Relaxed structures: amorphous SiO2/HfO2 with an oxide layer of 50% Gd and 50% Sn

Each slab has the added oxide between SiO2 below and HfO2 above. Learned potentials melted, quenched and relaxed it. DFT then relaxed only its middle, for up to 12 steps.

A slab (Gd4Hf24O110Si24Sn4), relaxed in r2SCAN:
166
Lattice="10.5 0 0 0 10.5 0 0 0 29" pbc="T T F"
O 10.09 9.16 5.096
O 9.346 1.275 5.18
O 10.116 6.56 5.166
O 9.196 4.045 5.312
O 2.081 8.043 5.405
Si 0.441 7.893 5.677
O 7.469 5.895 5.846
Si 9.2 10.285 5.872
Si 9.087 5.543 5.957
O 4.703 9.292 5.996
O 7.614 9.796 5.968
Si 9.341 2.633 6.101
O 5.853 1.203 6.162
O 4.55 5.86 6.153
Si 3.198 8.731 6.478
Si 6.062 10.117 6.508
O 5.995 3.833 6.623
Si 6.083 5.442 6.619
O 0.166 2.857 7.003
Si 6.465 2.39 7.105
O 8.076 2.392 7.081
O 2.293 9.936 7.072
O 0.282 7.858 7.319
O 10.027 10.475 7.277
O 1.754 5.787 7.42
Si 3.392 6.002 7.354
O 9.614 5.577 7.534
O 3.493 7.612 7.63
Si 1.002 10.329 7.972
O 6.267 6.156 8.062
Si 0.398 6.431 8.129
O 6.15 9.936 8.124
O 3.85 4.76 8.324
Si 0.568 2.601 8.545
O 1.461 1.271 8.553
O 6.029 2.026 8.623
O 1.575 3.739 9.076
Si 6.518 0.588 9.203
O 1.007 9.359 9.267
O 8.092 0.699 9.463
Si 6.583 6.242 9.63
O 9.949 2.457 9.693
Si 2.994 4.226 9.657
O 0.209 6.601 9.705
O 8.124 6.683 9.76
O 5.58 7.351 10.279
O 3.237 10.237 10.311
Si 8.845 1.643 10.539
O 6.409 4.865 10.482
O 5.805 0.406 10.609
O 3.757 3.129 10.573
Si 9.426 7.119 10.593
Si 1.903 9.376 10.6
O 2.595 5.408 10.684
O 9.385 8.718 10.779
O 2.297 7.903 11.105
O 7.932 2.8 11.159
Si 4.454 10.48 11.338
Si 6.952 3.951 11.713
O 9.161 0.647 11.778
Si 2.661 6.519 11.843
O 1.005 10.01 11.799
Si 5.308 7.616 11.863
Si 9.91 9.73 11.93
O 9.525 6.414 12.029
Si 4.146 2.785 12.133
O 4.777 9.116 12.106
O 4.026 1.153 12.352
O 0.61 2.584 12.449
O 5.699 3.191 12.393
O 4.168 6.612 12.416
O 6.665 7.415 12.668
O 7.814 4.752 12.81
Gd 10.177 4.39 13.015
O 1.63 6.174 13.063
O 3.246 3.357 13.326
O 9.638 8.988 13.348
Hf 8.102 6.631 13.683
Sn 1.686 2.128 13.986
O 9.222 3.37 14.8
O 10.021 6.083 14.848
O 1.251 3.926 14.943
O 4.365 9.67 14.946
O 7.847 8.292 15.031
O 8.074 0.337 15.104
O 0.551 0.627 15.132
Sn 1.529 6.557 15.075
O 1.292 8.592 15.249
Hf 9.717 9.557 15.214
O 7.348 5.775 15.288
O 2.965 1.594 15.488
O 3.455 6.384 15.58
Hf 6.184 9.6 15.583
Sn 7.934 2.226 15.738
Sn 2.583 10.113 15.909
Hf 10.293 4.301 16.423
Gd 3.206 3.617 16.508
Hf 7.882 6.99 16.729
O 6.026 7.933 16.848
O 1.308 5.671 16.917
O 9.382 8.456 16.944
O 6.082 0.296 17.025
O 9.307 2.589 17.175
Hf 4.231 7.029 17.249
O 3.457 8.971 17.391
O 8.915 5.348 17.531
O 1.275 3.242 17.62
O 4.855 5.076 17.651
O 1.507 10.381 17.743
Hf 0.307 1.503 18.122
O 4.369 2.461 18.091
O 9.105 0.292 18.173
O 3.109 7.08 18.881
O 7.925 7.333 18.879
Hf 9.258 8.891 18.968
Gd 5.191 0.474 19.072
O 0.308 7.475 19.136
Hf 2.059 8.868 19.117
Hf 5.265 3.857 19.217
Gd 1.725 5.416 19.336
O 6.632 2.193 19.439
Hf 8.746 5.626 19.584
Hf 8.338 1.295 19.84
O 10.209 2.012 19.829
O 7.105 4.649 19.981
O 7.4 9.969 19.968
O 3.573 4.325 20.086
O 10.373 4.631 20.091
O 3.529 9.739 20.064
O 0.23 9.762 20.052
O 1.817 0.62 21.708
O 5.329 0.615 21.713
O 8.829 0.62 21.71
O 1.812 5.868 21.706
O 5.328 5.865 21.707
O 8.816 5.87 21.708
O 1.818 3.344 21.899
O 5.32 3.339 21.897
O 8.818 3.343 21.901
O 1.823 8.594 21.895
O 5.325 8.592 21.9
O 8.824 8.593 21.905
Hf 0.067 4.462 22.189
Hf 3.569 4.458 22.186
Hf 7.069 4.462 22.191
Hf 0.073 9.714 22.192
Hf 3.574 9.71 22.192
Hf 7.076 9.71 22.195
Hf 1.818 1.877 23.291
Hf 5.322 1.877 23.292
Hf 8.821 1.877 23.292
Hf 1.82 7.128 23.285
Hf 5.323 7.124 23.289
Hf 8.822 7.125 23.293
O 0.074 0.586 23.666
O 3.571 0.586 23.659
O 7.077 0.587 23.663
O 0.068 3.029 23.719
O 3.57 3.026 23.717
O 7.067 3.028 23.721
O 0.067 5.836 23.661
O 3.57 5.835 23.651
O 7.071 5.835 23.665
O 0.076 8.278 23.719
O 3.571 8.275 23.717
O 7.071 8.277 23.722

A slab (Gd4Hf24O110Si24Sn4), relaxed in r2SCAN:
166
Lattice="10.5 0 0 0 10.5 0 0 0 29" pbc="T T F"
O 8.869 8.301 5.055
O 10.175 5.834 5.176
O 0.759 0.532 5.312
O 6.502 7.397 5.302
O 6.655 10.052 5.305
O 6.299 2.237 5.441
O 0.396 3.266 5.358
O 8.28 4 5.456
O 0.887 8.255 5.617
Si 10.03 7.358 5.742
Si 7.415 8.677 5.699
Si 9.808 4.388 5.85
O 5.803 4.938 5.854
Si 6.811 3.659 6.048
Si 0.844 1.93 6.163
Si 6.358 0.833 6.286
Si 0.954 9.727 6.298
Si 6.037 6.415 6.497
O 2.39 1.992 6.726
O 4.859 0.7 7.002
O 2.43 9.941 6.966
O 4.779 7.23 7.139
O 7.738 0.859 7.184
O 9.678 7.114 7.306
O 7.6 8.695 7.341
O 10.159 9.803 7.32
Si 3.263 0.778 7.436
O 10.222 1.77 7.362
O 9.866 4.404 7.465
O 6.827 3.411 7.644
O 7.197 6.24 7.656
Si 9.21 0.554 7.832
Si 8.287 7.394 8.074
O 2.878 5.903 8.206
O 4.265 3.652 8.463
Si 3.914 7.117 8.482
Si 5.858 3.476 8.922
O 1.56 3.861 8.896
O 3.196 0.805 9.041
Si 10.472 4.225 8.966
Si 3.015 4.518 9.034
O 2.822 8.189 9.11
O 9.023 0.293 9.41
O 5.872 2.01 9.573
O 8.585 7.633 9.598
O 4.892 6.806 9.741
O 10.1 5.529 9.836
O 6.516 4.549 9.946
O 9.961 3.008 9.959
Si 2.886 0.652 10.613
O 3.405 4.824 10.602
Si 9.6 6.87 10.623
Si 2.114 8.17 10.614
O 0.546 7.685 10.776
Si 8.548 0.028 10.935
O 1.599 1.602 10.903
O 6.958 0.358 11.141
Si 5.827 1.525 11.098
Si 4.2 6.174 11.1
O 2.335 9.705 11.088
Si 0.177 2.261 11.214
O 4.284 1.038 11.401
O 3.045 7.218 11.572
O 9.438 1.256 11.747
O 8.795 9.158 11.666
Sn 6.984 4.83 11.84
O 8.483 6.389 11.795
O 6.417 2.722 12.074
O 5.364 5.927 12.184
O 0.451 3.204 12.489
Gd 7.56 8.266 13.322
Gd 8.138 2.135 13.526
O 7.733 4.347 13.63
O 6.898 0.232 13.815
O 10.288 5.318 13.817
Si 0.537 3.916 13.951
O 9.062 9.748 14.503
O 5.96 7.385 14.567
O 1.946 4.226 14.699
O 10.058 2.887 14.858
O 8.776 7.258 14.956
Hf 8.784 5.349 15.194
Si 7.696 10.458 15.186
O 1.243 7.694 15.47
O 8.162 1.417 15.742
Sn 10.043 8.601 15.847
Sn 1.747 5.859 15.914
O 7.11 9.401 16.191
O 3.738 5.845 16.272
Sn 5.553 6.786 16.34
O 7.13 5.29 16.403
O 10.36 5.166 16.467
O 0.273 10.424 16.518
Hf 10.023 1.823 16.711
O 1.032 2.788 17.707
O 9.404 8.432 17.809
O 8.904 3.195 17.946
O 5.18 8.257 17.895
O 1.766 5.653 18.116
O 5.6 3.204 18.169
Gd 3.788 4.48 18.225
O 5.58 5.829 18.241
O 5.278 0.446 18.323
O 9.166 0.656 18.29
O 2.013 8.451 18.29
Gd 7.191 9.784 18.309
O 2.075 0.441 18.414
Hf 0.045 4.51 18.524
Hf 7.176 4.476 18.503
O 8.888 5.696 18.521
Hf 0.383 9.741 18.622
Hf 3.693 9.689 18.707
Hf 5.416 1.87 19.737
O 3.521 2.905 19.725
Hf 1.831 1.876 19.796
Hf 1.974 7.059 19.785
Hf 5.461 7.106 19.821
Hf 8.997 7.155 19.833
O 7.249 8.172 19.772
Hf 8.874 1.922 19.867
O 0.123 3.072 20.04
O 7.248 3.066 20.004
O 0.188 8.266 20.045
O 3.68 5.764 20.14
O 3.77 8.278 20.123
O 7.214 0.574 20.228
O 0.283 5.752 20.231
O 0.218 0.477 20.271
O 3.72 0.464 20.316
O 7.067 5.692 20.271
O 1.936 1.637 21.896
O 5.44 1.632 21.895
O 8.944 1.636 21.9
O 1.94 6.888 21.908
O 5.442 6.883 21.905
O 8.947 6.885 21.904
O 1.943 4.361 22.104
O 5.439 4.356 22.094
O 8.945 4.359 22.099
O 1.944 9.608 22.096
O 5.445 9.606 22.09
O 8.948 9.608 22.094
Hf 0.195 0.227 22.382
Hf 3.694 0.223 22.376
Hf 7.196 0.223 22.379
Hf 0.194 5.477 22.392
Hf 3.693 5.474 22.392
Hf 7.192 5.474 22.385
Hf 1.942 2.885 23.486
Hf 5.44 2.885 23.481
Hf 8.942 2.888 23.486
Hf 1.945 8.141 23.491
Hf 5.446 8.139 23.486
Hf 8.947 8.139 23.486
O 3.69 1.592 23.847
O 0.192 1.595 23.857
O 7.191 1.592 23.852
O 0.191 4.036 23.918
O 3.694 4.034 23.919
O 7.189 4.034 23.909
O 0.194 6.847 23.866
O 3.694 6.846 23.862
O 7.197 6.843 23.857
O 0.196 9.29 23.914
O 3.697 9.289 23.909
O 7.196 9.286 23.907

A slab (Gd4Hf24O110Si24Sn4), relaxed in r2SCAN:
166
Lattice="10.5 0 0 0 10.5 0 0 0 29" pbc="T T F"
O 4.819 0.511 5.237
O 2.461 5.691 5.401
O 5.513 8.206 5.389
O 7.657 6.452 5.542
O 1.726 8.403 5.504
O 7.354 10.024 5.505
O 10.147 10.12 5.477
O 2.208 0.648 5.565
O 3.628 3.132 5.591
O 5.112 5.533 5.577
O 10.402 6.494 5.771
Si 5.764 9.775 5.832
Si 3.611 1.467 5.913
Si 3.704 4.766 6.003
Si 6.106 6.777 5.981
Si 1.471 6.856 6.038
Si 1.202 9.896 5.984
Si 8.765 9.824 6.322
Si 8.962 6.721 6.513
O 8.879 8.307 6.918
O 5.441 9.821 7.439
O 8.666 0.412 7.511
O 3.866 1.414 7.514
O 3.632 4.993 7.624
O 1.766 6.825 7.647
O 6.324 6.992 7.586
O 1.096 9.805 7.588
O 8.414 3.063 7.659
O 8.94 5.704 7.792
Si 5.03 0.634 8.331
Si 7.987 1.631 8.308
O 6.371 1.542 8.381
Si 3.048 6.274 8.469
Si 8.961 4.293 8.589
O 4.09 7.516 8.667
O 0.04 3.918 8.95
Si 5.659 7.264 8.999
O 0.949 1.411 9.143
Si 1.048 10.28 9.148
O 8.905 1.81 9.699
O 6.352 8.521 9.686
O 4.714 0.231 9.804
Si 10.416 2.458 9.837
O 7.935 4.422 9.859
O 2.62 5.718 9.941
O 5.817 5.993 9.957
O 10.318 9.649 9.991
O 2.349 9.843 10.014
O 0.741 7.322 10.626
Si 6.554 4.734 10.689
O 5.383 3.639 10.813
Si 3.517 0.087 10.864
Gd 3.23 3.672 10.949
O 8.646 7.896 10.874
Si 7.211 8.629 11.028
Si 10.166 8.447 11.087
O 3.11 1.59 11.295
O 0.45 2.833 11.335
Si 2.001 6.58 11.275
O 7.29 10.187 11.347
O 3.177 7.311 12.013
O 7.051 5.218 12.179
O 1.489 5.324 12.192
O 6.463 7.808 12.242
O 4.099 9.978 12.219
O 9.284 0.903 12.406
Si 7.798 0.371 12.735
O 10.416 8.731 12.653
O 6.67 1.474 13.14
O 3.019 3.609 13.133
Si 7.018 6.513 13.143
Sn 10.49 2.202 13.196
Gd 4.108 1.54 13.523
Si 1.955 4.699 13.648
Gd 4.386 8.252 13.568
O 1.605 1.125 13.877
O 8.441 6.732 13.903
O 7.877 9.72 13.88
O 8.946 2.834 14.337
O 0.659 3.926 14.324
O 5.905 6.532 14.308
Sn 9.379 8.477 14.353
O 2.431 5.859 14.641
O 2.11 9.019 14.643
O 5.024 2.93 14.836
O 4.709 10.325 14.845
Sn 6.895 2.573 14.86
Si 1.398 10.434 14.996
O 10.267 10.368 15.206
O 0.151 7.619 15.669
O 7.566 4.219 15.833
Hf 9.554 4.014 15.929
Hf 2.111 7.27 15.932
O 4.058 7.828 15.863
O 7.362 1.192 16.172
Gd 7.007 6.36 16.303
O 8.299 8.551 16.253
O 2.197 0.388 16.384
Sn 4.085 9.716 16.556
Hf 8.717 10.444 16.717
O 9.232 5.724 16.936
O 9.924 2.473 17.099
O 1.351 6.289 17.519
O 5.528 5.765 17.703
Hf 9.899 7.473 17.788
O 10.353 9.503 17.755
O 2.641 8.882 17.9
O 5.283 9.182 18.102
O 4.813 1.925 18.282
Hf 1.45 0.067 18.396
O 1.726 2.08 18.452
O 7.863 0.192 18.585
O 8.121 7.703 18.686
Hf 10.099 2.445 19.131
O 8.223 2.927 19.125
Hf 6.574 1.944 19.298
O 3.156 4.356 19.271
Hf 4.841 5.561 19.41
Hf 1.576 5.709 19.422
Hf 6.979 9.073 19.415
Hf 3.375 2.328 19.51
O 3.207 6.936 19.636
Hf 3.858 8.832 19.592
O 3.03 0.201 19.693
O 0.238 7.186 19.732
O 0.113 0.619 19.858
O 0.393 4.065 19.902
O 5.555 3.709 19.991
O 5.569 7.562 19.998
O 5.742 0.223 20.081
O 1.733 2.114 21.554
O 6.986 2.114 21.572
O 1.729 5.612 21.553
O 6.981 5.617 21.571
O 1.735 9.127 21.555
O 6.99 9.124 21.572
O 4.46 2.116 21.764
O 9.704 2.114 21.758
O 4.455 5.618 21.758
O 9.701 5.613 21.755
O 4.461 9.119 21.763
O 9.707 9.116 21.76
Hf 0.321 0.366 22.04
Hf 0.317 3.864 22.038
Hf 0.316 7.365 22.036
Hf 5.575 0.367 22.057
Hf 5.571 3.866 22.054
Hf 5.57 7.367 22.055
Hf 2.98 2.115 23.145
Hf 2.979 5.615 23.142
Hf 2.983 9.119 23.143
Hf 8.238 2.111 23.155
Hf 8.235 5.612 23.154
Hf 8.24 9.114 23.155
O 1.69 0.371 23.515
O 6.944 0.366 23.533
O 1.686 3.867 23.511
O 6.94 3.865 23.528
O 1.687 7.368 23.505
O 6.94 7.366 23.528
O 4.13 0.366 23.577
O 9.387 0.363 23.575
O 4.126 3.869 23.572
O 9.383 3.863 23.572
O 4.125 7.366 23.573
O 9.383 7.36 23.57

A slab (Gd4Hf24O110Si24Sn4), relaxed in r2SCAN:
166
Lattice="10.5 0 0 0 10.5 0 0 0 29" pbc="T T F"
O 3.032 5.545 5.083
O 1.016 7.548 5.117
O 3.666 2.724 5.16
O 10.329 9.98 5.308
O 8.821 7.913 5.384
O 4.324 0.111 5.544
O 6.169 8.656 5.508
O 1.853 0.997 5.691
O 6.963 6.157 5.748
O 3.54 8.05 5.745
O 9.912 2.078 5.804
Si 3.625 4.202 5.849
Si 2.386 6.914 5.765
Si 10.304 8.427 5.786
Si 3.38 1.358 6.011
Si 0.332 0.782 6.127
Si 7.364 7.682 6.051
Si 4.714 9.126 6.089
O 7.902 3.769 6.236
O 5.187 4.408 6.217
O 10.488 4.592 6.528
Si 6.7 4.818 6.594
Si 9.413 3.357 6.672
O 2.556 3.998 7.073
O 1.871 6.428 7.248
O 10.494 8.426 7.416
Si 1.29 4.928 7.484
O 3.558 1.579 7.618
O 0.295 0.471 7.73
O 7.48 7.823 7.651
O 4.841 9.188 7.69
O 9.469 2.91 8.232
O 6.757 5.049 8.205
Si 10.331 9.633 8.506
O 4.723 3.605 8.832
O 8.782 9.73 8.913
Si 4.263 2.054 8.974
O 0.708 4.756 8.973
Si 7.744 8.482 9.111
Si 5.042 9.764 9.166
O 5.341 0.873 9.263
Si 5.612 4.863 9.354
Si 10.256 3.548 9.542
O 4.415 5.985 9.496
O 6.36 9.052 9.731
O 0.872 9.356 9.658
O 3.651 9.32 9.852
O 3.294 2.075 10.241
O 8.344 7.435 10.156
O 0.843 2.659 10.395
O 2.104 7.19 10.398
Si 2.206 8.858 10.367
O 9.318 4.182 10.699
Si 3.316 6.096 10.682
O 6.303 4.798 10.819
O 2.51 4.653 10.995
Si 2.281 2.977 11.068
Si 8.29 7.784 11.793
O 2.061 9.592 11.76
O 9.197 1.822 11.894
O 3.926 6.633 12.044
O 8.884 9.253 11.981
Si 9.116 3.364 12.129
O 6.716 7.74 12.267
Si 6.243 4.396 12.405
Gd 0.649 5.977 12.441
O 4.997 3.347 12.454
O 9.169 6.658 12.54
O 2.531 2.552 12.631
O 7.696 3.805 12.816
O 10.338 3.938 13.097
Si 2.031 9.248 13.314
Gd 9.41 0.288 13.366
Hf 5.2 7.333 13.403
O 1.199 7.843 13.45
Si 3.767 3.228 13.514
O 5.939 5.453 13.62
O 3.597 9.097 13.747
O 3.017 4.644 13.885
O 1.119 10.346 14.031
O 7.652 0.677 14.599
O 0.469 5.809 14.771
O 4.376 2.696 14.929
Hf 0.399 3.769 15.043
O 5.956 8.45 14.95
O 9.176 8.945 14.988
O 3.869 7.025 15.122
O 10.338 1.928 15.174
Sn 0.117 7.684 15.275
Sn 3.626 5.205 15.723
Hf 7.407 9.705 15.726
Hf 4.068 9.033 15.774
O 3.243 0.46 16.007
Sn 7.331 4.242 16.059
O 1.683 8.584 16.103
Gd 1.111 0.465 16.201
O 2.057 3.913 16.193
O 9.372 4.293 16.417
O 5.583 5.178 16.366
O 5.583 10.288 16.552
Hf 4.744 1.558 16.674
O 6.87 2.673 17.157
O 9.951 7.334 17.261
O 8.044 10.047 17.564
O 3.677 8.546 17.651
O 3.527 5.623 17.762
O 4.217 3.097 17.949
O 7.516 5.238 17.92
Sn 9.589 5.611 18.14
O 1.244 2.185 18.211
O 0.83 10.029 18.166
Hf 2.209 3.942 18.291
Gd 1.617 7.975 18.288
O 1.045 5.562 18.513
Hf 5.446 5.63 18.494
O 4.319 0.72 18.706
Hf 7.767 3.217 19.048
O 5.495 7.392 19.054
O 9.178 1.75 19.194
Hf 4.483 9.198 19.325
Hf 7.905 0.055 19.403
Hf 0.474 0.824 19.521
O 6.592 1.755 19.649
O 9.271 4.434 19.724
Hf 4.621 2.368 19.84
O 5.994 4.18 19.862
O 2.652 9.239 20.031
O 2.927 3.641 20.077
O 6.286 9.669 20.051
O 9.65 9.852 20.059
O 0.932 0.634 21.626
O 4.439 0.636 21.62
O 7.942 0.63 21.63
O 0.928 5.881 21.626
O 4.438 5.881 21.622
O 7.934 5.88 21.626
O 0.932 3.357 21.814
O 4.435 3.36 21.815
O 7.933 3.353 21.815
O 0.937 8.609 21.817
O 4.441 8.611 21.805
O 7.942 8.606 21.817
Hf 2.683 4.477 22.108
Hf 6.186 4.477 22.109
Hf 9.682 4.476 22.108
Hf 2.689 9.728 22.104
Hf 6.193 9.729 22.104
Hf 9.689 9.729 22.115
Hf 0.935 1.892 23.206
Hf 4.437 1.894 23.204
Hf 7.935 1.892 23.21
Hf 0.933 7.143 23.206
Hf 4.436 7.146 23.199
Hf 7.936 7.141 23.207
O 2.691 0.604 23.571
O 6.187 0.605 23.573
O 9.69 0.604 23.587
O 2.684 3.045 23.634
O 6.184 3.046 23.639
O 9.683 3.044 23.635
O 2.684 5.856 23.572
O 6.187 5.855 23.578
O 9.684 5.852 23.578
O 2.69 8.296 23.629
O 6.184 8.296 23.629
O 9.686 8.294 23.642

A slab (Gd4Hf24O110Si24Sn4), relaxed in r2SCAN:
166
Lattice="10.5 0 0 0 10.5 0 0 0 29" pbc="T T F"
O 9.397 2.346 5.067
O 0.727 4.237 5.101
O 8.346 4.826 5.074
O 1.41 1.772 5.537
Si 9.644 3.925 5.469
O 10.32 10.194 5.558
O 3.377 3.662 5.744
O 6.551 6.678 5.681
Si 10.37 1.303 5.853
Si 1.814 3.294 5.947
O 2.364 9.515 6.062
Si 7.235 5.285 6.191
O 6.019 4.172 6.335
O 4.699 8.564 6.286
Si 0.819 9.331 6.513
O 4.219 6.012 6.605
Si 4.443 4.417 6.728
Si 5.361 7.169 6.673
O 0.429 7.787 6.841
O 9.6 4.135 7.056
Si 3.451 9.07 7.19
O 9.992 1.498 7.434
O 1.483 3.366 7.545
O 7.773 5.666 7.7
O 2.749 7.837 8.028
O 0.869 9.965 8.013
Si 0.24 4.218 8.174
Si 1.226 7.245 8.19
O 5.928 7.349 8.2
O 4.053 10.207 8.193
O 4.112 3.984 8.253
O 0.948 5.666 8.286
Si 10.428 0.563 8.688
Si 7.097 6.482 8.892
O 9 10.306 9.062
O 6.279 0.154 9.335
O 0.435 7.734 9.528
O 10.12 3.818 9.586
O 8.192 7.447 9.562
Si 4.694 10.491 9.638
Si 4.818 4.573 9.73
O 6.259 5.35 9.704
Si 7.761 0.367 9.949
O 0.279 1.422 10.017
O 3.95 1.333 10.094
O 8.11 2.004 10.084
Si 9.612 2.545 10.431
Si 9.623 7.411 10.431
O 3.821 5.537 10.577
O 5.247 3.397 10.788
O 4.389 9.481 10.94
O 9.377 6.019 11.272
Si 4.455 2.108 11.428
O 7.794 10.227 11.398
O 9.65 8.45 11.685
O 9.623 2.891 11.988
Si 3.396 5.901 12.134
O 5.674 1.326 12.165
O 3.217 2.471 12.327
O 3.312 7.529 12.262
Si 3.628 9.078 12.331
O 1.976 5.247 12.394
Gd 1.298 3.257 12.67
Gd 7.339 3.055 12.833
O 2.333 9.931 12.82
Sn 8.663 7.134 12.865
Sn 6.718 10.161 13.007
O 4.517 5.487 13.282
O 8.031 5.234 13.54
O 7.2 8.311 13.509
O 4.707 9.41 13.629
O 7.423 1.158 14.032
O 0.831 1.302 14.084
Si 1.439 10.299 14.149
O 5.641 3.41 14.438
O 9.824 6.583 14.41
O 0.354 4.321 14.527
O 0.441 9.115 14.57
Si 4.607 4.642 14.702
Si 9.162 4.946 14.739
O 8.643 3.308 14.871
O 2.974 4.202 14.899
Si 1.613 4.85 15.495
O 2.431 10.421 15.497
Sn 4.186 9.621 15.653
Gd 10.39 2.23 15.869
O 1.688 6.43 15.866
Gd 6.887 2.171 15.981
Sn 0.09 7.705 15.957
O 5.051 5.359 16.092
O 5.551 0.299 16.26
O 9.088 5.276 16.328
O 8.762 0.962 16.452
O 8.818 8.33 16.517
O 1.182 4.056 16.866
O 0.511 9.078 17.643
O 3.75 9.238 17.644
Hf 8.921 9.901 17.648
O 7.045 4.114 17.886
O 0.41 1.284 17.959
O 6.756 1.56 18.128
O 3.61 4.061 18.115
O 3.579 1.24 18.203
Hf 5.295 5.271 18.168
Hf 8.619 5.479 18.202
O 0.121 6.421 18.151
O 3.543 6.548 18.17
O 6.964 6.656 18.164
O 7.037 9.434 18.179
Hf 1.958 0.006 18.362
Hf 1.959 5.258 18.413
Hf 5.391 0.109 18.46
O 9.142 3.786 19.224
O 9.058 9.014 19.549
Hf 3.639 2.702 19.622
Hf 7.164 2.771 19.581
Hf 0.178 7.845 19.617
Hf 7.094 7.991 19.644
Hf 0.058 2.395 19.672
O 1.665 3.73 19.672
Hf 3.673 7.848 19.66
O 1.947 9.034 19.734
O 5.397 3.832 19.764
O 5.25 9.095 19.842
O 1.814 1.187 20.092
O 5.3 1.32 20.132
O 8.815 1.402 20.107
O 1.847 6.504 20.118
O 5.317 6.558 20.081
O 8.803 6.557 20.062
O 0.074 2.464 21.736
O 3.58 2.46 21.734
O 7.08 2.462 21.735
O 0.072 7.715 21.749
O 3.579 7.712 21.746
O 7.08 7.714 21.748
O 0.082 5.188 21.942
O 3.582 5.186 21.938
O 7.083 5.187 21.94
O 0.081 10.435 21.935
O 3.581 10.433 21.932
O 7.082 10.434 21.935
Hf 1.831 1.049 22.218
Hf 5.333 1.048 22.218
Hf 8.831 1.052 22.22
Hf 1.831 6.301 22.232
Hf 5.333 6.3 22.231
Hf 8.831 6.304 22.235
Hf 0.082 3.712 23.324
Hf 3.582 3.711 23.32
Hf 7.083 3.711 23.323
Hf 0.08 8.968 23.33
Hf 3.581 8.967 23.327
Hf 7.081 8.966 23.329
O 1.83 2.418 23.688
O 5.331 2.417 23.69
O 8.83 2.419 23.695
O 1.829 7.672 23.702
O 5.33 7.671 23.703
O 8.829 7.672 23.71
O 1.833 10.114 23.748
O 5.33 10.114 23.749
O 1.835 4.859 23.754
O 5.332 4.858 23.753
O 8.833 4.86 23.756
O 8.832 10.115 23.752
